Relaxed surfaces of GeFeO3 (C2/m)

Miller indices refer to the conventional cell with roughly a = 12.8 Å, b = 3.1 Å, c = 5.9 Å, beta = 101.7°. A slab's termination, or an adsorbate's site, needn't be the most stable one. Unless it was free, the lattice is the bulk crystal's, which may come from another functional.

A (100) slab (16 Fe, 16 Ge and 48 O atoms, net moment 64.3 μB), relaxed in r2SCAN:
80
Lattice="5.9534 0 0 -0.1531 12.0245 0 0 0 26.3567" pbc="T T F"
O 2.851 0.094 7.028
O 2.839 3.079 7.027
O 2.774 6.107 7.028
O 2.763 9.091 7.027
Ge 2.951 4.595 7.946
Ge 2.875 10.607 7.946
Ge 3.028 1.588 7.968
Ge 2.952 7.6 7.968
O 4.664 1.605 8.635
O 4.568 4.627 8.635
O 4.587 7.617 8.635
O 4.491 10.639 8.635
Fe 0.039 0.06 9.038
Fe -0.037 3.108 8.955
O 1.478 4.559 8.974
Fe -0.037 6.073 9.038
Fe -0.113 9.12 8.955
O 1.401 10.571 8.974
O 1.612 1.568 9.067
O 1.535 7.581 9.067
O 0.156 0.169 11.041
O 0.079 6.181 11.041
Fe 1.758 1.694 11.079
O 0.21 3.181 11.089
Fe 1.697 4.693 11.115
Fe 1.682 7.706 11.079
O 0.133 9.193 11.089
Fe 1.621 10.705 11.115
O 3.133 0.147 11.236
O 3.157 3.174 11.207
O 3.057 6.16 11.236
O 3.08 9.186 11.207
Ge 4.661 0.164 12.039
Ge 4.672 3.17 12.024
Ge 4.585 6.176 12.039
Ge 4.595 9.182 12.024
O 4.752 1.665 13.044
O 4.718 4.676 13.03
O 4.675 7.678 13.044
O 4.642 10.688 13.03
O 1.665 1.646 13.313
O 1.622 4.647 13.327
O 1.588 7.658 13.313
O 1.545 10.66 13.327
Ge 1.745 0.141 14.332
Ge 1.755 3.147 14.318
Ge 1.668 6.153 14.332
Ge 1.679 9.159 14.318
O 3.26 0.137 15.149
O 3.283 3.164 15.121
O 3.183 6.15 15.149
O 3.207 9.176 15.121
Fe 4.643 4.631 15.241
Fe 4.566 10.643 15.241
O 0.253 0.13 15.267
Fe 4.658 1.617 15.278
O 0.307 3.142 15.315
O 0.176 6.142 15.267
Fe 4.582 7.629 15.278
O 0.23 9.155 15.315
O 4.805 1.743 17.29
Fe 0.424 3.251 17.319
O 4.728 7.755 17.29
Fe 0.347 9.263 17.319
Fe 0.5 0.203 17.402
O 4.862 4.765 17.383
Fe 0.423 6.216 17.402
O 4.786 10.777 17.383
O 1.753 1.706 17.721
O 1.772 4.696 17.722
O 1.676 7.719 17.721
O 1.696 10.709 17.722
Ge 3.388 1.723 18.388
Ge 3.389 4.729 18.411
Ge 3.311 7.736 18.388
Ge 3.312 10.741 18.411
O 3.577 0.232 19.33
O 3.566 3.217 19.329
O 3.501 6.245 19.33
O 3.489 9.229 19.329
